Relaxed surfaces of Ti5CS4 (R-3m)

Miller indices refer to the conventional cell with roughly a = 3.2 Å, c = 45.5 Å. A slab's termination, or an adsorbate's site, needn't be the most stable one. Unless it was free, the lattice is the bulk crystal's, which may come from another functional.

A (01-12) slab (4 C, 16 S and 20 Ti atoms), relaxed in r2SCAN:
40
Lattice="3.2399 0 0 0 15.3584 0 0 0 26.0817" pbc="T T F"
S 0 2.217 7.303
S 0 5.464 7.647
Ti 1.62 0.613 8.372
Ti 1.62 3.703 8.452
Ti 1.62 6.751 8.941
C 0 14.752 8.985
Ti 1.62 10.12 9.338
S 0 8.402 9.77
Ti 1.62 13.596 9.782
S 0 11.696 10.133
S 1.62 2.034 10.256
S 1.62 5.08 10.537
Ti 0 0.249 11.007
Ti 0 3.461 11.359
Ti 0 6.634 11.508
C 1.62 14.358 11.709
Ti 0 9.812 11.861
Ti 0 13.128 12.428
S 1.62 8.088 12.694
S 1.62 11.279 13.018
S 0 1.688 13.064
S 0 4.878 13.387
Ti 1.62 15.196 13.654
Ti 1.62 3.154 14.221
C 0 13.966 14.373
Ti 1.62 6.332 14.573
Ti 1.62 9.505 14.723
Ti 1.62 12.717 15.074
S 0 7.886 15.544
S 0 10.932 15.825
S 1.62 1.27 15.948
S 1.62 4.564 16.312
Ti 0 14.728 16.299
Ti 0 2.846 16.744
Ti 0 6.215 17.141
C 1.62 13.573 17.096
Ti 0 9.263 17.63
Ti 0 12.353 17.71
S 1.62 7.502 18.434
S 1.62 10.749 18.779

A (0 1 -1 14) slab (5 C, 20 S and 25 Ti atoms), relaxed in r2SCAN:
50
Lattice="3.2399 0 0 0 20.0956 0 0 0 24.0487" pbc="T T F"
S 1.62 5.28 7.265
S 0 9.489 7.295
S 1.62 0.326 7.792
Ti 0 7.003 7.828
Ti 1.62 2.754 7.891
Ti 1.62 11.245 7.905
C 0 12.749 7.867
Ti 1.62 14.07 8.032
S 0 16.139 8.004
Ti 0 18.562 7.985
S 0 3.391 9.477
S 1.62 7.618 9.47
Ti 0 0.983 9.657
Ti 1.62 5.23 9.783
Ti 0 9.518 9.852
Ti 1.62 16.74 9.869
C 1.62 10.933 9.96
Ti 0 12.378 10.029
S 0 18.598 10.293
S 1.62 14.329 10.386
S 1.62 1.494 11.569
S 0 5.773 11.551
Ti 0 3.338 11.93
Ti 1.62 7.693 12.001
C 0 9.126 12.024
Ti 1.62 10.559 12.048
Ti 1.62 19.174 12.024
Ti 0 14.914 12.119
S 0 12.479 12.498
S 1.62 16.758 12.48
S 1.62 3.923 13.663
S 0 19.749 13.756
Ti 0 5.874 14.02
C 1.62 7.319 14.089
Ti 1.62 1.512 14.179
Ti 0 8.734 14.197
Ti 1.62 13.023 14.265
Ti 0 17.269 14.392
S 1.62 10.634 14.579
S 0 14.861 14.572
S 0 2.113 16.044
Ti 1.62 4.182 16.016
Ti 1.62 7.007 16.144
Ti 0 19.786 16.064
C 0 5.503 16.181
Ti 0 11.249 16.22
Ti 1.62 15.498 16.158
S 1.62 17.926 16.257
S 0 8.763 16.754
S 1.62 12.972 16.783

A (0 1 -1 11) slab (10 C, 40 S and 50 Ti atoms), relaxed in r2SCAN:
100
Lattice="6.4798 0 0 1.62 18.3909 0 0 0 26.3287" pbc="T T F"
Ti 4.858 0.293 7.718
S 6.478 16.347 7.662
S 3.237 16.562 7.789
Ti 1.745 14.681 8.063
Ti 4.731 14.679 8.056
S 1.619 5.687 8.409
S 4.86 5.676 8.416
S 1.624 12.297 8.375
S 4.855 12.293 8.374
C 4.859 8.95 8.646
S 3.192 1.588 8.724
S 6.525 1.585 8.723
C 1.619 8.952 8.65
Ti 3.241 10.277 8.658
Ti 6.478 10.282 8.662
Ti 3.242 7.483 8.852
Ti 6.476 7.486 8.852
Ti 4.862 3.321 9.198
Ti 1.616 3.361 9.208
Ti 4.948 17.353 9.466
Ti 8.003 17.362 9.467
Ti 3.238 13.134 10.142
Ti 6.482 13.11 10.152
S 4.877 15.003 10.347
S 1.607 15.014 10.358
S 3.245 4.042 10.796
S 6.473 4.043 10.798
Ti 1.621 8.834 10.841
Ti 4.857 8.836 10.84
C 3.239 7.393 10.927
C 6.48 7.394 10.927
Ti 1.62 5.981 10.985
Ti 4.859 5.985 10.988
S 3.242 10.798 10.969
S 6.475 10.798 10.975
S 3.24 18.172 11.162
S 6.479 18.207 11.236
Ti 3.234 1.682 11.333
Ti 6.484 1.683 11.331
Ti 3.272 15.778 12.025
Ti 6.459 15.826 11.973
Ti 1.616 11.581 12.633
Ti 4.861 11.582 12.648
S 3.24 13.424 12.67
S 6.476 13.436 12.676
S 1.62 2.43 13.025
S 4.86 2.439 13.029
Ti 3.238 7.264 13.044
Ti 6.481 7.264 13.044
C 1.62 5.832 13.162
C 4.86 5.836 13.167
Ti 3.242 4.403 13.285
Ti 6.479 4.404 13.285
S 1.62 9.228 13.3
S 4.86 9.238 13.304
Ti 1.619 0.086 13.68
Ti 4.864 0.087 13.696
S 1.624 16.623 13.653
S 4.86 16.634 13.658
Ti 4.827 14.281 14.303
Ti 1.641 14.232 14.356
Ti 3.246 9.986 14.995
Ti 6.475 9.984 14.998
S 1.621 11.852 15.093
S 4.859 11.887 15.166
Ti 1.621 5.683 15.341
Ti 4.86 5.686 15.343
S 3.238 0.87 15.36
S 6.484 0.869 15.354
C 3.241 4.275 15.402
C 6.479 4.274 15.402
Ti 1.623 2.832 15.488
Ti 4.858 2.834 15.488
S 3.235 7.625 15.533
S 6.486 7.625 15.531
S 6.493 15.045 15.971
S 3.223 15.055 15.982
Ti 1.618 16.949 16.177
Ti 4.862 16.925 16.186
Ti 3.152 12.706 16.862
Ti 6.576 12.696 16.862
Ti 1.618 8.347 17.13
Ti 4.864 8.307 17.121
Ti 3.238 4.185 17.477
Ti 6.483 4.182 17.476
S 3.288 10.08 17.605
S 6.434 10.083 17.606
Ti 3.239 1.391 17.671
Ti 6.481 1.386 17.667
C 1.62 2.718 17.683
C 4.861 2.715 17.679
S 1.62 5.992 17.913
S 4.861 5.981 17.92
S 3.245 17.765 17.955
S 6.476 17.762 17.953
Ti 3.369 15.379 18.273
Ti 6.354 15.377 18.265
S 4.863 13.496 18.54
Ti 1.622 11.374 18.611
S 1.622 13.712 18.667

A (01-15) slab (8 C, 32 S and 40 Ti atoms), relaxed in r2SCAN:
80
Lattice="6.4798 0 0 1.62 15.9452 0 0 0 25.4299" pbc="T T F"
S 1.62 0.638 7.664
S 4.86 0.629 7.684
Ti 4.859 5.722 7.745
S 3.174 7.136 8.402
S 6.544 7.137 8.403
Ti 4.859 8.848 8.448
Ti 1.62 8.918 8.402
S 4.86 3.606 8.543
S 1.62 3.781 8.53
Ti 1.615 14.829 8.459
Ti 4.864 14.83 8.46
C 3.239 13.524 8.841
C 6.481 13.52 8.84
Ti 3.189 1.907 9.085
Ti 6.531 1.906 9.084
Ti 1.62 12.245 9.419
Ti 4.86 12.251 9.421
S 3.249 10.321 9.457
S 6.471 10.321 9.455
Ti 3.317 5.004 9.897
Ti 6.403 5.004 9.897
S 4.863 15.924 10.562
S 8.097 15.923 10.562
Ti 3.232 8.157 10.79
Ti 6.487 8.157 10.79
Ti 3.24 14.022 10.979
Ti 6.48 14.023 10.977
S 1.62 6.283 11.258
S 4.86 6.331 11.302
S 3.244 3.002 11.352
S 6.476 3.002 11.352
C 1.62 12.664 11.444
C 4.86 12.667 11.444
Ti 1.62 1.221 11.869
Ti 4.86 1.224 11.884
Ti 3.242 11.323 11.932
Ti 6.478 11.325 11.933
S 1.62 9.382 12.195
S 4.86 9.388 12.198
Ti 1.62 4.268 12.745
Ti 4.86 4.271 12.685
S 3.24 15.097 13.231
S 6.48 15.102 13.235
Ti 1.62 7.315 13.546
Ti 1.622 13.16 13.497
Ti 4.858 13.161 13.497
Ti 4.86 7.318 13.56
C 3.24 11.817 13.985
C 6.48 11.82 13.986
S 1.62 2.208 14.128
S 3.236 5.537 14.078
S 6.484 5.537 14.078
S 4.86 2.256 14.172
Ti 1.62 10.461 14.453
Ti 4.86 10.462 14.451
Ti 3.248 0.382 14.639
Ti 6.472 0.382 14.64
S 3.237 8.561 14.868
S 6.483 8.562 14.868
Ti 3.163 3.535 15.533
Ti 6.557 3.535 15.533
Ti 3.24 12.233 16.009
Ti 6.48 12.24 16.011
S 1.629 14.163 15.975
S 4.851 14.163 15.973
Ti 3.291 6.632 16.345
Ti 6.429 6.633 16.345
C 1.619 10.965 16.59
C 4.861 10.961 16.589
S 4.86 4.759 16.9
S 1.62 4.933 16.887
S 3.306 1.403 17.028
S 6.415 1.402 17.027
Ti 3.235 9.654 16.97
Ti 6.484 9.656 16.971
Ti 3.241 15.636 16.982
Ti 6.48 15.567 17.028
Ti 1.621 2.817 17.685
S 1.62 7.91 17.746
S 4.86 7.901 17.766

A (01-18) slab (5 C, 20 S and 25 Ti atoms), relaxed in r2SCAN with the first 18 atoms held:
50
Lattice="3.2399 0 0 0 16.9813 0 0 0 26.7612" pbc="T T F"
S 1.62 14.549 11.276
Ti 0 12.684 11.403
Ti 1.62 2.734 11.728
S 0 0.869 11.855
S 0 10.445 12.388
Ti 1.62 8.487 12.468
C 0 7.091 12.825
Ti 0 15.581 12.825
Ti 1.62 5.695 13.182
S 0 3.737 13.262
S 0 13.313 13.795
Ti 1.62 11.447 13.922
Ti 0 1.498 14.247
S 1.62 16.614 14.374
S 1.62 9.209 14.906
Ti 0 7.25 14.987
C 1.62 5.854 15.344
Ti 1.62 14.345 15.344
S 0 12.702 7.239
Ti 1.62 10.81 7.709
C 0 9.461 7.887
Ti 0 0.885 8.104
S 0 6.208 8.141
Ti 1.62 8.057 8.297
S 0 15.627 8.561
Ti 1.62 13.763 8.818
S 1.62 2.255 9.217
Ti 0 4.089 9.307
S 1.62 11.626 9.928
Ti 0 9.682 10.053
Ti 1.62 16.843 10.109
C 1.62 8.274 10.362
Ti 0 6.9 10.659
S 1.62 4.967 10.791
Ti 0 4.449 15.628
S 1.62 2.484 15.77
S 1.62 12.117 16.368
Ti 0 10.213 16.534
Ti 1.62 0.281 16.838
S 0 15.391 16.83
Ti 1.62 5.963 17.415
S 0 7.895 17.585
C 0 4.602 17.833
Ti 0 13.186 17.907
Ti 1.62 3.269 18
S 0 1.306 18.525
Ti 1.62 9.211 18.784
S 0 10.921 18.963
Ti 0 15.927 19.067
S 1.62 14.239 19.537

A (1 0 -1 10) slab (5 C, 20 S and 25 Ti atoms), relaxed in r2SCAN:
50
Lattice="3.2399 0 0 0 17.8845 0 0 0 27.0069" pbc="T T F"
Ti 0 14.138 7.668
S 0 16.503 7.828
Ti 1.62 0.37 8.187
S 1.62 6.404 8.542
S 1.62 2.738 8.595
C 1.62 13.581 8.756
Ti 0 4.66 8.932
S 0 10.455 9.252
Ti 1.62 8.725 9.537
Ti 1.62 15.497 9.784
Ti 0 13.068 10.116
Ti 0 1.827 10.361
S 1.62 17.881 10.481
Ti 1.62 5.948 10.996
S 0 7.828 11.079
C 0 14.986 11.131
S 0 4.119 11.207
Ti 0 10.176 11.748
S 1.62 12.032 11.728
Ti 0 16.877 12.155
Ti 1.62 14.504 12.472
S 0 1.441 12.838
Ti 1.62 3.267 12.854
Ti 0 7.475 13.503
S 1.62 9.323 13.452
C 1.62 16.417 13.503
S 1.62 5.627 13.555
Ti 1.62 11.682 14.153
S 0 13.509 14.169
Ti 1.62 0.446 14.535
Ti 0 15.958 14.851
S 1.62 2.918 15.279
Ti 0 4.774 15.259
S 0 10.83 15.8
S 0 7.122 15.928
C 0 17.848 15.876
Ti 1.62 9.002 16.011
S 1.62 14.953 16.526
Ti 0 13.123 16.646
Ti 0 1.882 16.891
Ti 1.62 17.337 17.223
Ti 1.62 6.225 17.469
S 0 4.495 17.755
Ti 0 10.29 18.075
C 1.62 1.368 18.251
S 1.62 12.212 18.412
S 1.62 8.546 18.465
Ti 1.62 14.58 18.82
S 0 16.331 19.178
Ti 0 0.811 19.339

A (1 0 -1 13) slab (10 C, 40 S and 50 Ti atoms), relaxed in r2SCAN:
100
Lattice="6.4798 0 0 -1.62 19.4991 0 0 0 25.6678" pbc="T T F"
C 0 0.266 7.66
S 1.62 12.452 8.032
S 4.86 12.451 8.028
S 0 4.58 8.231
Ti 0 2.091 8.338
S 3.239 4.536 8.311
S 0.005 16.603 8.257
S 3.235 16.603 8.257
Ti 3.24 2.074 8.37
Ti 1.633 6.358 8.423
Ti 4.847 6.356 8.421
S 1.621 8.782 8.508
S 4.858 8.781 8.512
Ti 0.001 10.755 8.606
Ti 3.239 10.757 8.606
Ti 1.62 14.9 8.747
Ti 4.86 14.902 8.739
Ti -0.101 19.229 8.794
Ti 3.341 19.229 8.795
C 1.619 1.762 9.606
C 4.862 1.762 9.606
Ti 1.631 3.798 10.322
Ti 4.849 3.796 10.322
Ti 0 8.104 10.366
Ti 3.24 8.103 10.368
S -0.002 14.181 10.377
S 3.242 14.181 10.377
Ti 1.619 12.294 10.512
Ti 4.86 12.295 10.508
S 1.62 18.439 10.532
S 4.86 18.453 10.567
S 1.619 6.294 10.732
S 4.861 6.294 10.731
Ti 0.005 16.596 10.776
Ti 3.235 16.596 10.776
S -0.003 10.499 10.928
S 3.243 10.499 10.929
Ti 0.001 1.498 11.04
Ti 3.239 1.482 11.024
C 0 3.534 11.734
C 3.24 3.522 11.738
Ti -0.002 5.522 12.526
Ti 3.242 5.52 12.523
S 1.62 15.954 12.573
S 4.86 15.957 12.575
Ti 1.62 9.857 12.657
Ti 4.86 9.867 12.672
S 1.622 0.704 12.8
S 4.858 0.705 12.8
Ti 0 14.124 12.834
Ti 3.24 14.124 12.834
S -0.002 8.044 12.868
S 3.242 8.043 12.868
Ti 1.62 18.38 12.996
Ti 4.86 18.39 13.011
Ti 1.622 3.226 13.142
Ti 4.857 3.228 13.145
S 1.62 12.29 13.093
S 4.86 12.293 13.095
C 1.62 5.214 13.933
C 4.86 5.226 13.93
Ti 1.619 7.25 14.628
Ti 4.861 7.266 14.644
S 0.003 17.748 14.739
S 3.237 17.748 14.739
S 0.001 2.454 14.936
S 3.239 2.454 14.937
Ti -0.005 11.651 14.892
Ti 3.245 11.651 14.892
S 1.62 9.794 15.101
S 4.86 9.808 15.136
Ti 1.619 15.952 15.16
Ti 4.86 15.953 15.156
Ti 1.62 0.644 15.302
Ti 4.86 0.645 15.3
Ti -0.011 4.95 15.345
Ti 3.251 4.952 15.346
S 0.002 14.066 15.291
S 3.238 14.066 15.291
C 0.001 6.986 16.062
C 3.238 6.986 16.061
Ti 0.101 9.018 16.873
Ti 3.139 9.018 16.873
Ti 1.62 13.345 16.929
Ti 4.86 13.347 16.921
Ti -0.001 17.492 17.062
Ti 3.241 17.49 17.062
Ti -0.013 2.39 17.245
Ti 3.253 2.392 17.247
S 1.621 19.466 17.156
S 4.858 19.465 17.159
Ti 1.62 6.657 17.33
Ti 4.86 6.674 17.298
S 1.62 4.168 17.436
S 4.86 4.212 17.357
S -0.005 11.644 17.411
S 3.245 11.644 17.41
S 1.62 15.796 17.639
S 4.86 15.795 17.636
C 1.62 8.482 18.007
